Relaxed structures: amorphous Ge14Se50Te36

A learned potential made each cell by melting and quenching, and DFT then relaxed it at 0 K.

A cell of the glass, with its volume free (Ge14Se50Te36), relaxed in r2SCAN+rVV10:
100
Lattice="14.9798 0 0 0 14.9798 0 0 0 14.9798" pbc="T T T"
Se 4.839 7.723 0.149
Te 1.177 13.995 0.435
Te 4.87 10.256 0.507
Se 1.177 8.112 1.214
Te 3.902 0.74 1.3
Se 6.175 2.143 1.424
Se 14.397 6.603 1.359
Te 10.757 11.072 1.415
Se 9.744 2.263 1.592
Ge 11.954 3.131 1.677
Ge 0.012 10.203 1.662
Se 8.218 13.908 1.984
Te 7.036 10.383 2.221
Te 4.969 13.375 2.267
Te 3.517 5.213 2.398
Te 1.715 12.004 2.393
Te 10.752 13.646 2.39
Te 13.787 1.517 2.666
Se 7.601 5.461 2.722
Ge 5.737 3.928 2.871
Se 11.493 5.064 3.01
Ge 9.37 3.962 3.212
Se 13.338 9.721 3.315
Se 0.338 3.241 3.708
Te 9.456 8.423 3.92
Se 5.477 9.393 4.05
Se 2.21 9.835 4.384
Se 3.533 6.494 4.709
Te 6.405 14.425 4.911
Ge 0.007 9.275 4.999
Se 10.777 1.354 5.088
Se 5.58 3.2 5.124
Te 8.988 10.879 5.06
Se 12.376 12.81 5.122
Se 14.811 6.863 5.224
Te 3.621 14.126 5.217
Se 8.972 2.85 5.325
Te 11.461 7.629 5.663
Ge 14.658 3.229 6.021
Ge 5.097 5.329 6.03
Se 7.102 6.686 6.143
Te 6.289 10.613 6.108
Se 14.318 12.457 6.404
Se 12.646 4.351 6.619
Te 2.886 11.647 6.693
Te 10.487 13.589 6.722
Se 14.158 1.06 6.903
Ge 12.016 2.102 7.016
Se 14.207 10.199 7.044
Se 1.524 4.133 7.238
Se 3.339 0.718 7.269
Ge 0.886 6.458 7.307
Te 7.179 0.519 7.393
Se 2.694 8.026 7.435
Se 6.433 8.24 7.7
Te 10.298 7.98 8.121
Se 10.796 11.611 8.387
Te 4.529 4.485 8.462
Se 6.394 13.502 8.768
Se 10.589 1.794 8.871
Se 8.319 4.495 8.866
Ge 4.185 14.349 9.05
Se 14.433 6.771 9.177
Se 2.727 12.518 9.221
Se 10.244 5.742 9.36
Te 6.386 5.929 9.825
Se 3.052 8.175 9.756
Se 13.365 14.163 10.137
Ge 12.325 1.317 10.441
Se 13.662 3.259 10.439
Ge 0.791 8.286 10.44
Se 14.679 10.414 10.502
Te 11.05 13.054 10.464
Se 4.073 1.157 10.601
Te 0.987 2.185 10.644
Te 8.598 9.474 10.991
Se 12.803 9.292 11.408
Se 6.255 8.771 11.798
Te 9.454 2.734 12.432
Te 4.71 4.591 12.442
Te 5.716 0.611 12.534
Se 11.149 0.877 12.484
Te 9.95 7.612 12.504
Se 1.036 7.706 12.734
Te 2.148 12.979 13.003
Te 4.842 13.001 13.034
Se 0.871 1.642 13.136
Te 8.399 12.279 13.178
Se 11.027 4.639 13.415
Ge 13.996 8.762 13.414
Te 7.107 4.958 13.663
Te 11.043 11.681 13.727
Ge 6.776 7.54 13.81
Te 1.072 3.89 14.303
Se 12.734 3.441 14.425
Se 14.271 10.884 14.465
Te 8.237 14.703 14.521
Se 3.573 3.714 14.713
Se 8.839 8.363 14.7
Se 12.666 7.416 14.862

A cell of the glass, with its volume free (Ge14Se50Te36), relaxed in r2SCAN+rVV10:
100
Lattice="14.6934 0 0 0 14.6934 0 0 0 14.6934" pbc="T T T"
Ge 12.925 7.533 0.272
Se 1.456 13.327 0.332
Se 7.483 13.352 0.305
Se 13.146 5.153 0.726
Se 3.276 7.857 1.13
Se 7.931 2.909 1.273
Te 10.163 4.27 1.317
Se 4.954 1.329 1.403
Te 12.812 11.125 1.512
Se 4.71 11.314 1.538
Te 14.155 14.367 1.479
Te 7.28 8.479 2.128
Se 12.828 8.675 2.33
Se 10.317 11.745 2.478
Te 10.333 14.3 2.634
Se 1.936 2.046 2.898
Se 10.966 2.8 3.137
Te 5.998 14.459 3.201
Se 8.463 6.493 3.279
Te 14.268 2.964 3.603
Te 6.558 4.754 3.562
Te 3.154 5.604 3.561
Te 0.899 10.164 3.918
Te 7.541 10.433 4.012
Te 1.368 12.864 3.992
Se 12.046 14.581 4.605
Te 3.513 2.896 4.709
Te 1.032 6.786 4.882
Se 10.863 8.664 4.928
Te 7.999 1.997 4.996
Se 5.13 6.403 5.012
Te 4.149 14.672 5.15
Te 11.999 12.066 5.312
Te 12.129 6.444 5.394
Se 5.576 10.127 5.621
Te 10.149 4.585 5.946
Se 8.356 14.183 5.89
Te 14.659 3.902 6.164
Te 2.152 9.111 6.332
Ge 0.899 12.95 6.547
Se 6.192 2.272 6.769
Ge 9.97 8.779 7.111
Se 8.027 7.336 7.164
Se 13.441 12.315 7.419
Se 1.613 0.345 7.461
Te 13.996 8.764 7.537
Ge 6.91 9.424 7.492
Se 8.819 10.863 7.469
Se 2.697 11.67 7.531
Ge 7.036 0.217 7.747
Te 14.062 1.609 7.723
Te 10.571 1.08 7.842
Se 3.701 4.794 7.783
Te 9.813 4.812 8.653
Se 5.578 13.377 8.65
Te 0.159 6.379 8.832
Se 11.609 8.332 8.751
Te 2.807 7.202 8.88
Te 2.316 3.269 9.234
Se 11.528 2.969 9.279
Se 5.382 9.394 9.322
Se 8.514 1.042 9.431
Se 10.69 12.416 9.531
Te 1.352 11.87 9.917
Se 9.076 8.878 10.664
Se 4.285 2.552 10.822
Te 7.343 13.235 10.797
Se 6.371 5.384 10.878
Te 2.116 9.415 10.932
Se 0.941 0.585 11.148
Te 11.927 14.008 11.075
Ge 10.516 10.731 11.237
Ge 6.82 9.461 11.277
Se 12.807 9.99 11.323
Se 14.026 3.816 11.772
Se 11.617 6.555 11.981
Ge 2.998 1.159 12.224
Se 2.706 6.437 12.199
Se 8.236 4.971 12.304
Se 6.241 11.496 12.287
Te 13.828 12.106 12.322
Se 6.81 1.604 12.603
Ge 4.996 6.253 12.619
Se 4.045 13.826 12.923
Ge 0.086 1.88 12.957
Ge 12.374 4.651 13.197
Te 9.458 13.87 13.154
Se 6.156 8.248 13.267
Se 10.077 11.429 13.484
Se 0.08 7.989 13.574
Se 10.562 3.177 13.65
Ge 7.002 3.614 13.852
Se 10.804 7.675 13.88
Se 13.008 0.794 14.111
Se 2.086 2.342 14.119
Ge 5.822 0.115 14.196
Se 5.124 4.848 14.544
Te 3.672 10.015 14.492
Ge 1.774 6.314 14.556
Te 0.761 10.771 14.611

A cell of the glass, with its volume free (Ge14Se50Te36), relaxed in r2SCAN+rVV10:
100
Lattice="14.9108 0 0 0 14.9108 0 0 0 14.9108" pbc="T T T"
Se 5.583 2.087 0.459
Se 6.999 13.815 0.546
Ge 7.432 11.471 0.63
Se 10.831 13.227 0.579
Te 0.128 3.264 0.706
Se 9.857 1.714 0.944
Te 2.671 11.211 1.175
Ge 3.15 7.367 1.371
Se 8.317 3.509 1.515
Te 2.005 1.444 1.617
Se 0.77 7.126 1.555
Ge 9.052 14.494 1.587
Se 9.818 7.984 1.717
Te 6.535 6.247 2.083
Se 4.151 5.339 2.154
Te 11.754 11.788 2.447
Se 12.096 4.862 2.52
Te 3.882 9.373 2.85
Te 0.5 11.676 2.788
Se 12.369 1.283 2.872
Se 7.625 10.877 2.92
Ge 9.841 10.033 2.993
Te 4.433 14.474 3.183
Ge 11.293 6.96 3.266
Se 13.068 8.553 3.598
Se 8.968 14.097 3.927
Te 5.45 2.047 4.038
Se 14.379 0.673 4.062
Ge 10.669 0.756 4.482
Te 6.665 7.258 4.648
Se 9.442 2.785 4.736
Ge 11.301 4.236 4.686
Se 1.916 11.967 4.896
Te 1.788 4.095 5.02
Te 2.496 14.421 5.198
Se 10.238 6.273 5.282
Se 9.851 9.733 5.368
Se 5.815 5.064 5.723
Ge 12.203 9.37 5.654
Se 3.667 2.559 5.82
Se 1.048 8.19 5.986
Se 13.314 11.42 5.996
Te 6.448 12.674 5.965
Ge 13.532 1.508 6.12
Te 2.982 6.479 6.097
Se 12.992 3.829 6.309
Se 11.631 0.103 6.545
Te 3.977 9.673 6.785
Se 6.456 10.343 7.038
Se 12.505 7.79 7.42
Te 8.225 1.71 7.565
Te 5.059 14.241 7.719
Se 0.315 1.369 7.798
Te 7.045 4.207 7.894
Ge 14.762 8.28 8.07
Te 0.48 13.766 8.157
Ge 12.901 11.398 8.374
Se 8.363 7.899 8.451
Te 9.377 12.644 8.807
Te 3.41 4.2 8.924
Se 10.762 10.493 8.858
Se 6.973 0.269 9.246
Te 0.666 4.527 9.251
Se 14.836 10.349 9.294
Te 9.577 5.84 9.42
Te 3.385 9.555 9.447
Se 13.137 13.544 9.388
Se 10.831 2.672 9.692
Se 0.483 6.951 9.944
Se 4.678 7.446 9.961
Te 3.108 0.653 10.182
Ge 6.861 8.391 10.223
Se 11.614 7.029 10.553
Se 6.681 10.691 10.826
Te 12.783 3.75 10.94
Se 9.103 12.898 11.326
Te 3.793 3.063 11.418
Se 9.567 1.906 11.558
Se 4.167 13.772 11.706
Te 14.295 1.584 11.792
Te 10.762 14.646 12.095
Se 7.75 7.553 12.287
Se 2.482 12.301 12.277
Te 6.768 4.215 12.59
Ge 7.273 9.791 12.933
Se 0.109 9.03 13.014
Te 2.361 5.736 13.149
Te 11.383 7.338 13.07
Te 13.805 12.516 13.23
Se 6.791 1.798 13.374
Se 1.148 13.481 13.916
Se 3.78 7.674 13.984
Se 13.099 5.739 14.066
Ge 0.272 6.971 14.129
Se 9.15 10.671 14.107
Te 13.359 1.496 14.372
Te 8.916 4.88 14.379
Se 3.529 1.126 14.511
Se 5.586 10.398 14.501
Te 13.607 10.311 14.813

A cell of the glass, with its volume free (Ge14Se50Te36), relaxed in r2SCAN+rVV10:
100
Lattice="14.9038 0 0 0 14.9038 0 0 0 14.9038" pbc="T T T"
Se 2.58 9.518 0.049
Te 7.632 0.17 0.382
Se 4.092 1.409 0.391
Te 5.712 5.343 0.429
Se 1.907 5.65 0.447
Ge 0.706 12.966 0.406
Te 13.558 3.662 1.026
Te 11.321 10.32 1.076
Ge 1.537 7.818 1.378
Se 13.526 13.481 1.42
Se 5.816 8.71 1.526
Te 8.809 12.863 1.518
Te 11.541 5.421 1.719
Se 2.647 12.781 1.75
Se 14.18 8.45 1.793
Ge 3.144 0.152 2.191
Te 7.507 4.526 2.433
Se 5.062 10.63 2.593
Te 4.781 6.72 2.86
Se 1.089 1.022 2.984
Se 12.775 1.993 3.398
Se 8.452 6.657 3.461
Se 2.533 7.725 3.561
Se 4.261 3.244 3.689
Se 10.101 13.661 3.726
Se 8.74 9.988 3.779
Se 4.844 14.412 3.753
Se 12.443 5.759 4.217
Te 14.22 7.958 4.344
Te 0.818 10.663 4.259
Se 0.899 4.585 4.402
Ge 2.118 2.58 4.451
Ge 6.499 10.346 4.477
Se 7.728 1.704 4.702
Ge 13.605 3.651 4.716
Ge 5.397 1.523 4.9
Ge 9.055 12.016 5.041
Te 13.859 12.492 5.21
Ge 7.293 6.959 5.606
Se 5.444 8.516 5.627
Se 10.12 3.918 5.772
Te 12.164 10.232 5.806
Se 6.781 12.318 5.776
Se 2.711 10.914 5.992
Se 10.582 7.555 6.119
Te 2.513 13.472 6.194
Ge 7.984 3.311 6.483
Se 2.242 1.585 6.627
Se 6.306 5.014 6.558
Te 11.241 0.274 6.933
Se 14.162 3.152 6.987
Se 10.311 11.532 7.026
Se 8.59 8.248 7.113
Te 4.765 1.645 7.415
Te 11.114 5.476 7.6
Te 14.407 6.709 7.623
Se 1.45 8.375 7.842
Se 7.699 1.727 8.253
Te 12.243 2.311 8.442
Te 12.827 13.168 8.465
Se 2.569 4.726 8.61
Se 14.758 14.877 8.636
Se 1.714 13.467 8.667
Se 5 7.701 9.043
Se 12.572 7.809 9.031
Ge 2.728 7.025 9.327
Te 4.961 12.198 9.391
Te 7.171 10.611 9.819
Se 1.056 3.655 10.077
Se 5.463 4.266 10.081
Te 14.374 11.459 10.485
Se 11.427 13.957 10.611
Se 9.502 3.869 10.674
Te 7.28 2.636 10.938
Ge 5.736 6.488 10.966
Te 12.115 6.53 11.265
Se 3.824 1.336 11.579
Te 12.037 10.452 11.603
Te 3.427 11.586 11.579
Se 7.878 7.209 11.694
Te 8.433 12.127 11.715
Te 2.061 7.566 11.764
Se 13.297 14.496 11.973
Te 2.231 3.283 12.274
Se 12.754 1.88 12.384
Ge 8.88 5.201 12.599
Se 13.155 8.394 12.704
Se 4.386 7.17 12.796
Te 9.236 0.371 13.037
Se 4.574 12.934 13.414
Ge 3.31 0.038 13.496
Se 7.305 3.725 13.587
Se 0.945 14.826 13.814
Te 14.731 5.379 13.887
Se 10.714 5.896 13.858
Te 0.446 10.688 14.018
Te 7.48 11.019 14.065
Te 12.404 12.301 14.252
Te 11.223 1.862 14.402
Te 9.482 9.079 14.406

A cell of the glass, with its volume free (Ge14Se50Te36), relaxed in r2SCAN+rVV10:
100
Lattice="14.9043 0 0 0 14.9043 0 0 0 14.9043" pbc="T T T"
Se 8.659 6.088 0.025
Se 4.559 8.152 0.506
Se 1.335 10.101 0.713
Ge 12.968 6.202 0.892
Se 0.422 6.263 1.045
Se 4.949 11.71 1.139
Se 13.318 11.457 1.29
Se 10.434 13.973 1.344
Te 7.362 14.522 1.259
Se 12.355 3.977 1.401
Se 1.733 13.231 1.605
Se 8.039 9.33 1.909
Se 11.879 7.981 1.962
Ge 5.672 9.633 2.02
Te 10.924 11.602 2.131
Se 2.512 0.464 2.328
Se 13.766 0.516 2.375
Ge 14.461 13.148 2.574
Te 6.535 5.838 2.85
Se 7.002 1.381 3.138
Ge 11.549 0.183 3.167
Te 9.23 5.495 3.492
Se 10.334 2.176 3.569
Te 12.337 3.79 3.972
Te 0.648 4.465 4.044
Se 7.862 12.584 4.071
Te 13.3 8.099 4.173
Se 4.845 9.344 4.213
Te 5.212 3.903 4.331
Te 2.246 6.745 4.351
Te 2.115 11.375 4.686
Te 2.875 0.556 4.836
Se 14.6 12.343 4.81
Ge 6.888 14.654 4.878
Se 11.692 13.592 5.026
Te 11.116 9.434 5.228
Se 4.689 13.738 5.202
Te 6.91 8.214 5.277
Se 8.961 5.875 5.977
Te 4.001 5.612 6.114
Te 13.224 0.364 6.226
Te 8.809 11.805 6.311
Te 8.292 3.176 6.388
Se 0.75 3.413 6.436
Se 8.334 0.386 6.681
Se 14.48 8.563 7.117
Se 7.134 10.04 7.086
Te 10.938 3.5 7.37
Te 2.121 10.807 7.361
Se 4.733 1.451 7.695
Te 10.713 8.128 7.651
Se 12.382 11.873 7.762
Se 11.755 1.205 8.103
Te 1.205 5.257 8.1
Te 13.528 6.317 8.074
Ge 12.723 9.615 8.412
Se 2.943 12.816 8.712
Te 5.117 3.635 8.943
Se 7.675 3.759 8.887
Te 4.585 8.821 8.941
Se 5.321 12.595 8.854
Te 14.049 13.135 9.295
Ge 5.678 14.885 9.348
Se 6.639 7.47 9.697
Te 8.252 0.079 9.762
Te 9.375 10.835 9.965
Se 0.018 2.101 10.155
Se 2.654 7.885 10.38
Te 13.358 4.047 10.612
Se 13.124 9.382 10.76
Se 11.283 2.647 11.111
Se 9.684 6.757 11.148
Ge 8.222 8.685 11.092
Ge 12.962 11.751 11.176
Se 4.426 0.468 11.308
Te 1.528 9.956 11.484
Se 10.67 12.324 11.572
Te 6.706 3.61 12.136
Te 1.043 13.893 12.08
Se 8.209 0.64 12.329
Ge 14.622 1.244 12.355
Te 4.97 5.695 12.372
Se 6.534 12.235 12.427
Se 3.603 10.999 12.529
Ge 6.079 14.557 12.779
Te 12.082 1.104 13.008
Se 6.855 8.822 13.047
Se 14.222 12.359 13.15
Ge 10.279 7.037 13.427
Se 12.46 6.138 13.456
Se 10.563 9.357 13.933
Se 8.288 12.326 14.034
Se 0.286 2.703 14.138
Te 0.801 8.094 14.138
Te 8.605 3.678 14.236
Te 2.846 2.562 14.326
Se 3.683 4.925 14.486
Ge 8.333 9.938 14.506
Ge 3.561 10.234 14.798
Se 5.139 0.107 14.894

A cell of the glass, with its volume free (Ge14Se50Te36), relaxed in r2SCAN+rVV10:
100
Lattice="14.9513 0 0 0 14.9513 0 0 0 14.9513" pbc="T T T"
Te 4.413 10.114 0.273
Te 1.535 6.198 0.379
Se 8.962 0.854 0.501
Ge 12.042 8.464 0.468
Te 14.51 14.143 0.469
Se 8.432 4.765 0.601
Ge 10 3.021 0.741
Se 11.281 13.065 0.839
Te 5.206 13.482 0.833
Te 13.96 5.211 1.155
Se 1.997 10.216 1.155
Se 13.531 10.096 1.332
Te 3.515 4.506 1.595
Te 8.189 10.924 1.813
Se 6.464 7.339 1.992
Te 1.735 2.29 2.318
Se 10.818 7.463 2.264
Se 11.328 2.867 2.694
Ge 7.466 5.281 2.705
Te 1.825 8.304 2.829
Se 14.572 0.487 3.059
Se 2.729 13.168 3.155
Se 7.985 13.005 3.29
Se 7.604 1.911 3.779
Te 5.707 3.673 3.801
Te 12.818 7.631 3.821
Se 5.079 10.531 3.785
Te 4.107 0.157 4.03
Ge 6.362 8.446 4.087
Ge 9.577 3.177 4.292
Te 11.437 11.483 4.317
Te 0.448 13.363 4.317
Se 1.801 3.862 4.458
Se 9.024 5.485 4.511
Se 8.582 9.036 4.708
Ge 6.609 12.123 4.999
Se 1.58 9.606 5.13
Se 11.914 9.292 5.555
Ge 3.822 9.581 5.741
Se 4.981 7.471 5.754
Se 12.563 13.063 5.938
Se 10.882 2.269 6.031
Se 5.326 13.843 5.988
Te 0.55 2.6 6.329
Te 7.899 10.532 6.652
Se 4.886 2.009 7.13
Se 13.704 4.303 7.095
Te 1.74 13.68 7.441
Se 4.206 10.992 7.59
Se 3.898 4.02 7.91
Te 10.941 13.191 7.948
Ge 9.55 2.463 7.967
Se 7.873 4.121 8.038
Te 14.354 0.075 8.113
Se 8.258 0.497 8.371
Ge 6.622 2.18 8.744
Se 3.183 7.432 8.746
Se 11.812 7.796 8.718
Te 14.395 8.26 8.926
Te 1.997 2.919 9.193
Ge 4.616 9.302 9.236
Te 5.381 13.774 9.345
Ge 13.65 4.556 9.476
Te 7.217 9.061 9.542
Se 11.303 5.058 9.633
Se 10.925 2.664 9.867
Te 12.36 11.842 9.86
Se 10.78 9.434 9.993
Te 2.715 13.907 10.091
Se 13.921 14.09 10.395
Se 0.026 6.162 10.654
Se 3.761 6.442 10.821
Se 5.696 2.279 10.912
Se 13.888 2.673 10.951
Se 14.767 9.803 10.976
Se 3.568 10.321 11.117
Te 9.08 12.392 11.066
Se 2.715 3.068 11.718
Te 7.296 5.001 11.674
Te 6.346 12.513 11.68
Te 10.197 14.838 11.709
Ge 3.029 8.288 12.143
Se 7.379 9.064 12.106
Te 0.481 4.043 12.501
Te 8.891 7.06 12.565
Se 0.696 8.512 12.73
Te 7.334 1.415 12.969
Se 14.003 12.535 13.156
Se 11.245 3.312 13.722
Te 5.449 4.935 13.718
Se 11.018 9.763 13.688
Te 3.202 13.056 13.889
Te 1.72 0.446 14.154
Se 12.904 6.568 14.241
Se 4.208 7.798 14.159
Se 5.453 2.337 14.336
Ge 10.89 14.865 14.27
Se 12.718 1.476 14.444
Te 7.523 12.495 14.538
Ge 12.515 11.41 14.555
